Relaxed structures from a DFT study of interstitial N in a stack of monoclinic HfO2(001) between Ti3AlC(001) electrodes

They can include metastable forms and reference structures, such as a clean host or a free molecule. Learned potentials proposed many of the starting structures, and made any amorphous part.

A periodic cell (Al24C16Hf60NO120Ti56, net moment 0.8 μB), relaxed in r2SCAN:
277
Lattice="11.465 0 0 0.1213 11.555 0 -0.1703 -0.0264 27.0617" pbc="T T T"
Al 5.245 0.038 0.013
Ti 5.602 3.123 0
Ti 2.57 6.079 0.03
Al 8.357 8.843 0.014
Al 10.981 0.033 0.051
Al 8.265 3.096 0.222
Al 5.417 5.797 0.206
Al 2.52 8.818 0.171
Ti 1.052 1.587 1.82
Ti 6.847 10.224 1.831
Ti 3.882 1.58 1.855
Ti 1.085 4.43 1.874
Ti 9.7 7.317 1.93
C 2.437 0.125 1.966
C 8.181 0.109 2.025
Ti 6.727 1.527 2.017
Ti 9.646 1.54 2.043
C 11.082 2.998 2.033
Ti 3.9 4.411 2.022
Ti 1.052 7.288 2.049
Ti 6.883 7.374 1.981
C 5.407 8.771 1.99
C 11.145 8.775 2.018
Ti 4.015 10.246 2.011
Ti 9.69 10.195 1.975
C 5.35 3.002 2.091
Ti 9.708 4.483 2.128
C 2.515 5.887 2.091
C 8.256 5.89 2.078
Ti 3.983 7.312 2.119
Ti 1.104 10.241 2.064
Ti 6.801 4.46 2.227
Ti 8.092 0.021 4.101
Al 5.305 0.109 4.119
Al 11.044 0.122 4.08
Ti 2.5 0.231 4.075
Al 2.474 2.999 4.12
Ti 11.191 3.026 4.123
Ti 11.055 8.698 4.118
Al 2.551 8.778 4.106
Al 8.27 8.77 4.127
Ti 5.507 8.857 4.102
Ti 5.244 2.911 4.177
Al 8.218 2.973 4.153
Ti 2.453 5.787 4.159
Al 5.382 5.902 4.169
Al 11.118 5.879 4.16
Ti 8.304 5.988 4.211
Ti 1.106 10.226 6.05
Ti 9.644 1.526 6.134
C 2.447 0.113 6.175
C 8.18 0.1 6.181
C 11.074 2.996 6.212
Ti 3.919 4.431 6.243
Ti 6.8 4.435 6.187
Ti 9.672 4.458 6.216
Ti 1.056 7.311 6.236
Ti 3.959 7.336 6.164
C 5.406 8.776 6.182
C 11.126 8.772 6.232
Ti 9.683 10.181 6.176
Ti 4.039 10.277 6.215
Ti 6.701 1.473 6.284
Ti 1.047 1.574 6.264
C 5.358 2.978 6.276
C 2.507 5.894 6.258
Ti 6.862 7.361 6.316
Ti 3.854 1.584 6.415
Ti 1.067 4.434 6.383
C 8.236 5.893 6.382
Ti 9.698 7.319 6.434
Ti 6.857 10.205 6.365
Al 2.539 8.848 8.028
Al 11.006 0.053 8.08
Al 8.274 2.907 8.059
Al 5.319 5.86 8.165
Ti 8.257 0.165 8.287
Ti 11.17 2.828 8.32
Al 2.518 3.133 8.338
Ti 5.351 3.181 8.338
Al 11.097 5.82 8.275
Ti 5.355 8.618 8.267
Ti 2.359 11.527 8.281
Al 5.279 0.083 8.351
Ti 2.459 6.054 8.363
Al 8.381 8.932 8.401
Ti 11.287 8.98 8.36
Ti 8.205 5.477 8.532
N 1.06 4.465 8.656
O 2.455 0.7 10.025
O 3.483 3.264 9.951
O 10.403 5.832 9.985
O 8.046 0.967 10.141
O 5.737 8.283 10.138
O 0.197 2.304 10.341
O 11.29 8.599 10.29
O 5.267 11.495 10.306
O 2.534 6.689 10.438
O 7.62 4.867 10.529
Hf 11.037 4.104 10.944
Hf 6.423 6.456 10.889
Hf 1.83 8.518 10.873
Hf 4.033 1.585 10.994
Hf 7.784 2.874 11.09
Hf 8.828 10.962 11.085
Hf 0.85 0.617 11.264
Hf 3.228 4.97 11.253
O 5.824 2.547 11.446
Hf 10.167 7.34 11.364
Hf 5.441 9.789 11.381
O 8.147 7.286 11.613
O 10.399 0.083 11.748
O 3.5 9.395 11.681
O 1.275 4.651 11.773
O 9.648 3.117 12.135
O 5.116 5.393 12.108
O 7.367 10.057 12.236
O 2.764 0.773 12.439
O 0.592 7.602 12.42
O 1.255 10.178 12.479
O 8.111 0.927 12.646
O 3.565 3.179 12.564
O 10.441 5.575 12.588
O 5.865 7.862 12.647
O 9.735 8.734 12.925
O 7.405 3.845 13.049
O 0.495 1.656 13.057
O 2.897 6.067 13.144
O 5.118 10.821 13.181
Hf 5.439 3.547 13.445
Hf 9.97 1.235 13.519
Hf 7.744 8.198 13.492
Hf 3.093 10.46 13.529
Hf 0.889 5.831 13.573
Hf 9.108 4.545 13.875
Hf 4.569 6.86 13.931
Hf 0.027 9.175 13.902
Hf 6.913 11.51 13.937
Hf 2.254 2.228 13.981
O 5.816 1.729 14.24
O 8.239 6.387 14.261
O 3.594 8.626 14.296
O 10.593 11.008 14.34
O 1.32 4.008 14.353
O 10.02 2.88 14.843
O 5.479 5.153 14.834
O 7.813 9.807 14.872
O 3.121 0.512 14.973
O 0.933 7.472 14.956
O 8.489 0.805 15.192
O 3.917 3.112 15.178
O 10.838 5.423 15.184
O 6.286 7.739 15.202
O 1.675 10.037 15.17
O 8.09 4.261 15.709
O 10.376 8.825 15.683
O 1.167 1.906 15.784
O 3.594 6.576 15.821
O 5.933 11.22 15.809
Hf 4.798 1.424 16.139
Hf 0.251 3.737 16.143
Hf 7.168 6.057 16.128
Hf 9.5 10.665 16.127
Hf 2.596 8.343 16.158
Hf 8.552 2.447 16.527
Hf 1.654 0.101 16.589
Hf 3.994 4.726 16.555
Hf 10.904 7.053 16.559
Hf 6.336 9.369 16.562
O 6.541 2.176 16.887
O 1.986 4.473 16.914
O 4.327 9.116 16.906
O 8.893 6.716 16.961
O 11.234 11.316 16.956
O 10.432 2.705 17.475
O 5.893 5.033 17.506
O 1.332 7.321 17.547
O 8.234 9.643 17.522
O 3.557 0.396 17.554
O 8.837 0.559 17.777
O 4.27 2.853 17.776
O 11.188 5.18 17.807
O 6.63 7.492 17.808
O 2.069 9.784 17.832
O 8.177 3.499 18.348
O 1.28 1.103 18.413
O 3.638 5.683 18.449
O 10.528 8.116 18.365
O 5.966 10.338 18.426
Hf 10.727 0.828 18.747
Hf 6.173 3.157 18.732
Hf 1.623 5.449 18.774
Hf 8.518 7.783 18.783
Hf 3.965 10.075 18.789
Hf 3.023 1.815 19.189
Hf 9.896 4.181 19.163
Hf 5.367 6.471 19.194
Hf 0.79 8.757 19.208
Hf 7.705 11.085 19.178
O 6.647 1.343 19.527
O 2.015 3.579 19.507
O 4.361 8.232 19.54
O 11.371 10.588 19.619
O 9.07 6.032 19.676
O 10.779 2.499 20.043
O 1.685 7.08 20.142
O 3.914 0.135 20.153
O 6.289 4.775 20.162
O 8.595 9.406 20.159
O 4.704 2.738 20.348
O 9.267 0.406 20.369
O 7.035 7.353 20.416
O 0.152 5.027 20.45
O 2.475 9.643 20.536
O 8.802 3.85 20.951
O 11.158 8.414 21.014
O 6.663 10.807 21.011
O 1.978 1.482 21.079
O 4.382 6.179 21.064
Hf 5.546 1.011 21.339
Hf 1.014 3.304 21.343
Hf 7.932 5.658 21.442
Hf 3.414 7.944 21.438
Hf 10.302 10.286 21.405
Hf 9.247 2.047 21.722
Hf 4.865 4.325 21.795
Hf 0.243 6.64 21.826
Hf 7.116 8.997 21.834
Hf 2.479 11.224 21.923
O 2.812 3.953 22.111
O 7.29 1.641 22.226
O 5.103 8.74 22.206
O 0.522 10.896 22.378
O 11.141 2.283 22.515
O 9.739 5.96 22.508
O 2.114 6.863 22.672
O 4.252 0.036 22.783
O 6.689 4.641 22.833
O 9.077 9.225 22.768
O 9.567 0.23 22.943
O 5.04 2.456 22.892
O 7.435 7.196 22.97
O 0.551 4.726 23.128
O 2.853 9.343 23.287
O 8.863 3.145 23.574
O 11.329 7.762 23.615
O 4.438 5.309 23.667
O 6.789 10.075 23.676
O 1.944 0.71 23.866
Hf 2.491 4.877 23.927
Hf -0.061 0.844 23.971
Hf 6.977 2.543 24.09
Hf 9.317 7.374 24.063
Hf 4.807 9.793 24.112
Hf 3.776 1.587 24.32
Hf 10.319 4.292 24.275
Hf 6.134 6.182 24.428
Hf 8.654 10.672 24.38
Hf 1.619 8.151 24.496
O 5.324 7.981 24.869
O 7.618 0.813 24.958
O 2.647 3.202 25.016
O 8.158 5.983 25.026
O 11.135 2.591 25.056
O 2.238 6.398 25.169
O 5.351 2.377 25.307
O 10.577 11.225 25.308
O 9.042 8.857 25.422
O 4.291 11.456 25.411
Al 2.389 3.035 26.943
Al 10.865 5.816 26.946
Ti 5.146 8.498 26.904
Ti 2.503 11.439 26.932
Ti 7.885 0.374 26.988
Ti 10.85 3.021 26.954
Ti 7.965 5.684 26.982
Ti 11.011 8.722 26.975

A periodic cell (Al24C16Hf60NO120Ti56, net moment 0.4 μB), relaxed in r2SCAN:
277
Lattice="11.465 0 0 0.1213 11.555 0 -0.1703 -0.0264 27.0617" pbc="T T T"
Al 5.262 0.039 0.011
Ti 5.617 3.121 0.003
Ti 2.587 6.073 0.039
Al 8.372 8.839 0.013
Al 10.999 0.037 0.054
Al 8.283 3.096 0.227
Al 5.431 5.794 0.21
Al 2.537 8.813 0.174
Ti 1.07 1.587 1.834
Ti 6.867 10.222 1.829
Ti 3.9 1.58 1.858
Ti 1.105 4.428 1.885
Ti 9.716 7.317 1.93
C 2.455 0.123 1.959
C 8.199 0.111 2.022
Ti 6.744 1.525 2.015
Ti 3.92 4.41 2.032
Ti 1.066 7.282 2.05
Ti 6.898 7.368 1.983
C 5.424 8.767 1.988
C 11.162 8.775 2.009
Ti 4.034 10.245 2.008
Ti 9.709 10.197 1.974
Ti 9.662 1.544 2.057
C 5.368 3.001 2.098
C 11.101 2.999 2.054
Ti 9.728 4.484 2.137
C 2.532 5.884 2.107
C 8.274 5.888 2.079
Ti 4 7.307 2.129
Ti 1.123 10.238 2.07
Ti 6.82 4.456 2.228
Ti 8.107 0.02 4.096
Al 5.326 0.11 4.112
Al 11.068 0.132 4.081
Ti 2.526 0.226 4.065
Al 2.503 2.994 4.134
Ti 11.073 8.703 4.107
Al 2.567 8.771 4.103
Al 8.287 8.767 4.116
Ti 5.524 8.851 4.096
Ti 5.275 2.912 4.189
Al 8.237 2.976 4.166
Ti 11.224 3.049 4.155
Ti 2.458 5.772 4.18
Al 5.403 5.888 4.185
Al 11.138 5.889 4.168
Ti 8.323 5.981 4.215
Ti 1.13 10.229 6.034
Ti 9.666 1.522 6.122
C 2.468 0.114 6.161
C 8.197 0.098 6.173
Ti 6.852 4.413 6.241
Ti 9.739 4.492 6.233
Ti 3.972 7.34 6.151
C 5.427 8.772 6.174
C 11.153 8.776 6.213
Ti 9.7 10.176 6.16
Ti 4.059 10.275 6.199
Ti 6.713 1.465 6.299
Ti 1.093 1.594 6.266
C 5.383 2.986 6.295
C 11.093 2.991 6.272
Ti 3.913 4.409 6.298
C 2.529 5.89 6.287
Ti 1.07 7.3 6.268
Ti 6.887 7.355 6.313
Ti 3.905 1.556 6.406
C 8.268 5.893 6.4
Ti 9.696 7.35 6.415
Ti 6.876 10.197 6.361
Ti 1.084 4.436 6.474
Al 8.276 2.862 8.026
Al 2.552 8.888 8.019
Al 11.031 0.034 8.06
Al 5.393 5.875 8.118
Al 11.136 5.944 8.247
Ti 2.262 -0.005 8.272
Ti 8.278 0.115 8.277
Al 2.521 3.054 8.311
Ti 5.356 8.616 8.256
Ti 11.307 8.967 8.343
Al 5.296 0.067 8.353
Ti 10.957 2.701 8.391
Ti 5.274 3.209 8.388
Ti 2.654 6.175 8.432
Al 8.39 8.921 8.394
Ti 8.326 5.42 8.59
N 9.349 3.395 9.534
O 3.537 3.217 9.906
O 2.479 0.69 10.023
O 10.442 5.893 9.953
O 8.006 0.954 10.108
O 5.729 8.313 10.125
O 11.264 8.655 10.283
O 5.279 11.487 10.295
O 0.332 2.409 10.357
O 7.451 4.848 10.489
O 2.566 6.749 10.456
Hf 6.369 6.477 10.883
Hf 1.806 8.556 10.877
Hf 4.06 1.574 11.014
Hf 10.837 4.08 10.955
Hf 7.863 2.881 11.105
Hf 8.824 10.988 11.091
Hf 3.149 4.946 11.222
Hf 0.855 0.673 11.251
Hf 10.145 7.366 11.347
O 5.834 2.544 11.432
Hf 5.433 9.797 11.389
O 8.118 7.269 11.605
O 10.397 0.143 11.725
O 1.196 4.703 11.698
O 3.487 9.423 11.669
O 5.064 5.409 12.094
O 7.36 10.067 12.236
O 9.648 3.098 12.301
O 2.753 0.778 12.439
O 0.562 7.607 12.397
O 3.545 3.177 12.543
O 1.239 10.175 12.476
O 8.11 0.934 12.639
O 10.366 5.591 12.57
O 5.841 7.871 12.639
O 9.712 8.742 12.916
O 7.402 3.871 13.038
O 0.492 1.639 13.083
O 2.854 6.057 13.137
O 5.104 10.839 13.178
Hf 5.439 3.555 13.402
Hf 9.969 1.239 13.546
Hf 0.857 5.814 13.524
Hf 7.724 8.196 13.487
Hf 3.073 10.465 13.525
Hf 9.097 4.549 13.924
Hf 4.535 6.845 13.907
Hf 0.013 9.167 13.896
Hf 6.904 11.518 13.935
Hf 2.25 2.231 13.983
O 5.808 1.742 14.233
O 1.286 4 14.331
O 8.221 6.396 14.274
O 3.569 8.623 14.277
O 10.573 10.992 14.333
O 5.465 5.154 14.816
O 10.011 2.866 14.904
O 0.91 7.462 14.938
O 7.796 9.806 14.868
O 3.109 0.509 14.974
O 8.474 0.801 15.194
O 3.9 3.114 15.171
O 10.813 5.416 15.174
O 6.261 7.745 15.194
O 1.657 10.035 15.166
O 8.064 4.26 15.728
O 10.36 8.819 15.679
O 1.168 1.912 15.796
O 3.582 6.574 15.807
O 5.92 11.225 15.803
Hf 4.787 1.43 16.131
Hf 0.239 3.732 16.143
Hf 7.144 6.067 16.125
Hf 2.581 8.338 16.142
Hf 9.487 10.657 16.123
Hf 8.545 2.44 16.544
Hf 3.983 4.725 16.542
Hf 10.892 7.048 16.549
Hf 1.645 0.099 16.588
Hf 6.32 9.371 16.552
O 6.529 2.172 16.889
O 1.977 4.479 16.904
O 4.31 9.118 16.896
O 11.22 11.321 16.949
O 8.878 6.715 16.958
O 10.429 2.705 17.5
O 5.878 5.032 17.503
O 1.32 7.32 17.537
O 8.22 9.641 17.518
O 3.549 0.397 17.553
O 8.826 0.558 17.778
O 4.257 2.854 17.772
O 11.177 5.179 17.802
O 6.615 7.492 17.802
O 2.057 9.782 17.829
O 1.272 1.094 18.419
O 8.168 3.493 18.36
O 3.627 5.686 18.441
O 10.518 8.113 18.36
O 5.954 10.337 18.422
Hf 10.719 0.827 18.748
Hf 6.161 3.155 18.73
Hf 1.615 5.448 18.766
Hf 8.509 7.78 18.775
Hf 3.954 10.074 18.783
Hf 3.015 1.813 19.185
Hf 9.892 4.177 19.167
Hf 5.356 6.469 19.189
Hf 0.779 8.753 19.201
Hf 7.693 11.082 19.174
O 6.635 1.34 19.526
O 2.005 3.577 19.503
O 4.352 8.232 19.537
O 11.36 10.582 19.615
O 9.061 6.029 19.673
O 10.774 2.493 20.055
O 1.677 7.078 20.138
O 3.905 0.133 20.153
O 6.282 4.774 20.16
O 8.587 9.404 20.155
O 4.695 2.738 20.347
O 9.259 0.404 20.369
O 0.145 5.025 20.449
O 7.026 7.352 20.412
O 2.467 9.641 20.536
O 8.798 3.849 20.956
O 11.152 8.411 21.012
O 6.654 10.805 21.009
O 1.974 1.483 21.081
O 4.373 6.176 21.061
Hf 5.54 1.01 21.336
Hf 1.01 3.303 21.342
Hf 7.927 5.657 21.438
Hf 3.408 7.944 21.434
Hf 10.297 10.283 21.401
Hf 9.246 2.044 21.723
Hf 4.862 4.325 21.794
Hf 0.239 6.639 21.823
Hf 7.111 8.994 21.828
Hf 2.476 11.223 21.92
O 2.809 3.953 22.111
O 7.286 1.64 22.224
O 5.097 8.738 22.205
O 0.518 10.898 22.376
O 11.137 2.289 22.526
O 9.735 5.962 22.504
O 2.111 6.861 22.672
O 4.249 0.034 22.784
O 6.687 4.638 22.833
O 9.071 9.222 22.765
O 9.566 0.227 22.943
O 5.035 2.455 22.892
O 7.43 7.194 22.967
O 0.549 4.727 23.13
O 2.849 9.341 23.289
O 8.862 3.141 23.579
O 11.328 7.759 23.614
O 4.437 5.311 23.666
O 6.786 10.075 23.674
O 1.943 0.708 23.87
Hf 2.49 4.878 23.926
Hf -0.062 0.841 23.971
Hf 6.975 2.542 24.086
Hf 9.315 7.373 24.055
Hf 4.805 9.79 24.109
Hf 3.775 1.587 24.322
Hf 10.324 4.28 24.28
Hf 6.135 6.18 24.429
Hf 8.65 10.67 24.377
Hf 1.619 8.145 24.497
O 5.329 7.981 24.869
O 7.619 0.813 24.958
O 2.651 3.205 25.02
O 8.159 5.988 25.027
O 11.14 2.587 25.067
O 2.243 6.394 25.177
O 5.353 2.375 25.309
O 10.57 11.235 25.315
O 9.05 8.857 25.418
O 4.297 11.455 25.412
Al 2.403 3.034 26.95
Ti 5.161 8.493 26.906
Ti 2.519 11.436 26.929
Ti 7.905 0.374 26.986
Ti 10.866 3.019 26.969
Ti 7.979 5.685 26.984
Al 10.88 5.812 26.951
Ti 11.024 8.724 26.972

A periodic cell (Al24C16Hf60NO120Ti56, net moment 0.5 μB), relaxed in r2SCAN:
277
Lattice="11.465 0 0 0.1213 11.555 0 -0.1703 -0.0264 27.0617" pbc="T T T"
Al 5.282 0.038 0.01
Ti 5.636 3.122 0.001
Ti 2.613 6.074 0.037
Al 8.393 8.844 0.015
Al 11.022 0.042 0.051
Al 8.304 3.099 0.221
Al 5.457 5.794 0.21
Al 2.562 8.817 0.169
Ti 1.095 1.591 1.832
Ti 6.893 10.226 1.833
Ti 3.926 1.582 1.86
Ti 1.129 4.433 1.88
Ti 9.74 7.324 1.928
C 2.481 0.129 1.968
C 8.226 0.117 2.021
Ti 6.771 1.53 2.015
Ti 9.69 1.552 2.046
C 11.128 3.006 2.048
Ti 3.943 4.411 2.034
Ti 1.092 7.288 2.045
Ti 6.922 7.372 1.983
C 5.448 8.77 1.982
C 11.188 8.78 2.012
Ti 4.057 10.246 2.012
Ti 9.736 10.204 1.973
C 5.394 3.004 2.096
Ti 9.756 4.492 2.13
C 2.556 5.886 2.106
C 8.299 5.893 2.072
Ti 4.023 7.309 2.118
Ti 1.15 10.242 2.063
Ti 6.848 4.458 2.225
Ti 8.154 0.042 4.096
Al 5.367 0.106 4.112
Al 11.102 0.145 4.08
Ti 2.557 0.227 4.076
Al 2.531 2.997 4.14
Ti 11.25 3.058 4.145
Ti 11.106 8.708 4.109
Al 2.587 8.766 4.105
Ti 5.538 8.838 4.089
Al 8.314 8.778 4.111
Ti 5.304 2.905 4.185
Al 8.276 2.99 4.157
Ti 2.479 5.782 4.182
Al 5.419 5.889 4.171
Al 11.164 5.895 4.175
Ti 8.358 5.986 4.208
Ti 1.155 10.239 6.046
Ti 9.693 1.545 6.14
Ti 9.771 10.217 6.132
C 2.501 0.123 6.182
C 8.234 0.104 6.178
C 11.127 3.007 6.245
Ti 6.86 4.436 6.202
Ti 4.011 7.343 6.173
C 5.465 8.786 6.178
C 11.181 8.775 6.221
Ti 4.057 10.251 6.152
Ti 6.788 1.511 6.268
Ti 1.125 1.602 6.282
C 5.41 2.987 6.294
Ti 3.943 4.409 6.284
Ti 9.761 4.499 6.264
C 2.563 5.899 6.285
Ti 1.092 7.302 6.293
Ti 6.892 7.34 6.254
Ti 3.988 1.507 6.428
C 8.29 5.897 6.38
Ti 9.688 7.392 6.416
Ti 6.936 10.192 6.36
Ti 1.123 4.443 6.457
Al 2.612 8.885 8.042
Al 11.031 0.062 8.088
Al 8.313 2.941 8.065
Al 5.417 5.877 8.119
Ti 8.188 0.185 8.281
Al 2.605 3.049 8.289
Al 11.105 5.887 8.264
Ti 5.519 8.702 8.262
Ti 11.34 8.992 8.345
Ti 2.384 11.543 8.284
Al 5.327 0.022 8.429
Ti 11.123 2.766 8.381
Ti 5.369 3.211 8.375
Ti 2.658 6.166 8.426
Ti 8.306 5.537 8.549
Al 8.434 8.908 8.47
N 6.894 10.217 8.518
O 3.54 3.23 9.923
O 10.265 5.871 9.94
O 2.432 0.743 10.022
O 8.038 0.949 10.153
O 5.644 8.172 10.165
O 11.342 8.585 10.245
O 0.211 2.389 10.345
O 5.212 11.526 10.344
O 2.565 6.71 10.446
O 7.561 4.785 10.514
Hf 6.395 6.404 10.913
Hf 1.828 8.518 10.882
Hf 4.002 1.577 11.041
Hf 10.897 4.147 10.958
Hf 8.831 10.896 11.039
Hf 7.753 2.815 11.126
Hf 0.812 0.644 11.243
Hf 3.176 4.938 11.23
Hf 10.099 7.43 11.316
Hf 5.423 9.757 11.333
O 5.79 2.531 11.483
O 10.364 0.093 11.724
O 1.194 4.695 11.693
O 8.093 7.187 11.677
O 3.485 9.407 11.68
O 5.068 5.361 12.113
O 9.602 3.097 12.164
O 7.333 10.031 12.191
O 2.711 0.766 12.447
O 0.541 7.613 12.402
O 1.23 10.173 12.471
O 8.075 0.915 12.647
O 3.508 3.174 12.562
O 10.367 5.599 12.571
O 5.822 7.846 12.663
O 9.69 8.75 12.913
O 0.451 1.655 13.049
O 7.368 3.832 13.072
O 2.843 6.06 13.13
O 5.094 10.805 13.153
Hf 9.928 1.228 13.517
Hf 5.396 3.542 13.45
Hf 0.833 5.836 13.538
Hf 7.695 8.18 13.495
Hf 3.07 10.454 13.52
Hf 9.069 4.552 13.887
Hf 4.517 6.844 13.924
Hf 11.463 9.172 13.89
Hf 6.875 11.496 13.914
Hf 2.205 2.221 13.982
O 5.775 1.715 14.237
O 1.267 4.006 14.323
O 8.207 6.388 14.295
O 3.555 8.617 14.29
O 10.563 11.002 14.331
O 9.984 2.876 14.847
O 5.443 5.15 14.839
O 0.897 7.465 14.941
O 7.777 9.805 14.859
O 3.09 0.507 14.972
O 8.459 0.799 15.192
O 3.882 3.108 15.172
O 10.798 5.422 15.174
O 6.249 7.736 15.21
O 1.642 10.031 15.166
O 8.06 4.26 15.725
O 10.342 8.819 15.673
O 1.132 1.904 15.781
O 3.557 6.568 15.818
O 5.896 11.211 15.798
Hf 4.77 1.416 16.131
Hf 0.217 3.737 16.131
Hf 7.136 6.059 16.136
Hf 9.47 10.66 16.117
Hf 2.564 8.339 16.15
Hf 8.524 2.44 16.524
Hf 1.627 0.095 16.584
Hf 3.965 4.72 16.552
Hf 10.873 7.052 16.55
Hf 6.305 9.367 16.555
O 6.512 2.17 16.884
O 1.955 4.468 16.904
O 4.296 9.109 16.904
O 8.866 6.713 16.968
O 11.205 11.312 16.95
O 10.407 2.702 17.474
O 5.862 5.026 17.512
O 1.302 7.317 17.54
O 8.205 9.638 17.515
O 3.531 0.389 17.553
O 8.811 0.555 17.776
O 4.242 2.848 17.773
O 11.16 5.177 17.8
O 6.603 7.487 17.813
O 2.042 9.78 17.83
O 1.256 1.1 18.41
O 8.152 3.489 18.354
O 3.61 5.682 18.445
O 10.503 8.117 18.36
O 5.94 10.336 18.423
Hf 10.704 0.825 18.741
Hf 6.148 3.152 18.728
Hf 1.597 5.444 18.765
Hf 8.495 7.78 18.78
Hf 3.941 10.07 18.786
Hf 3 1.809 19.184
Hf 9.873 4.175 19.158
Hf 5.342 6.464 19.193
Hf 0.766 8.752 19.203
Hf 7.682 11.08 19.172
O 6.623 1.337 19.524
O 1.994 3.576 19.504
O 4.341 8.229 19.541
O 11.353 10.586 19.617
O 9.05 6.028 19.674
O 10.76 2.495 20.041
O 1.665 7.076 20.138
O 3.894 0.131 20.153
O 6.271 4.771 20.163
O 8.576 9.405 20.155
O 4.684 2.736 20.347
O 9.249 0.403 20.366
O 0.134 5.023 20.448
O 7.016 7.35 20.418
O 2.458 9.64 20.538
O 8.787 3.848 20.952
O 11.141 8.411 21.012
O 6.642 10.802 21.009
O 1.962 1.48 21.078
O 4.363 6.174 21.064
Hf 5.53 1.008 21.335
Hf 1 3.303 21.34
Hf 7.919 5.656 21.439
Hf 3.399 7.942 21.437
Hf 10.291 10.286 21.401
Hf 9.238 2.044 21.718
Hf 4.852 4.322 21.795
Hf 0.231 6.637 21.821
Hf 7.101 8.994 21.828
Hf 2.468 11.224 21.921
O 2.798 3.951 22.113
O 7.279 1.636 22.222
O 5.089 8.735 22.209
O 0.512 10.896 22.38
O 11.132 2.277 22.511
O 9.729 5.964 22.502
O 2.102 6.857 22.672
O 4.241 0.032 22.785
O 6.681 4.635 22.834
O 9.063 9.223 22.762
O 9.559 0.226 22.941
O 5.03 2.453 22.892
O 7.424 7.194 22.972
O 0.534 4.726 23.134
O 2.843 9.338 23.291
O 8.859 3.141 23.574
O 11.323 7.763 23.61
O 4.432 5.308 23.67
O 6.778 10.078 23.673
O 1.939 0.713 23.87
Hf 2.48 4.877 23.925
Hf -0.068 0.847 23.971
Hf 9.312 7.381 24.049
Hf 6.973 2.54 24.081
Hf 4.799 9.785 24.113
Hf 3.774 1.586 24.323
Hf 10.301 4.299 24.289
Hf 6.137 6.171 24.427
Hf 8.643 10.671 24.372
Hf 1.614 8.143 24.497
O 5.337 7.977 24.869
O 7.62 0.815 24.96
O 2.655 3.207 25.023
O 8.183 5.961 25.008
O 11.134 2.601 25.055
O 2.253 6.397 25.177
O 5.354 2.378 25.308
O 10.561 11.245 25.317
O 9.041 8.86 25.412
O 4.301 11.457 25.416
Ti 5.186 8.493 26.903
Ti 2.538 11.441 26.931
Ti 7.929 0.375 26.984
Al 2.423 3.037 26.951
Ti 10.887 3.026 26.962
Ti 8.007 5.686 26.975
Al 10.905 5.821 26.952
Ti 11.049 8.729 26.975
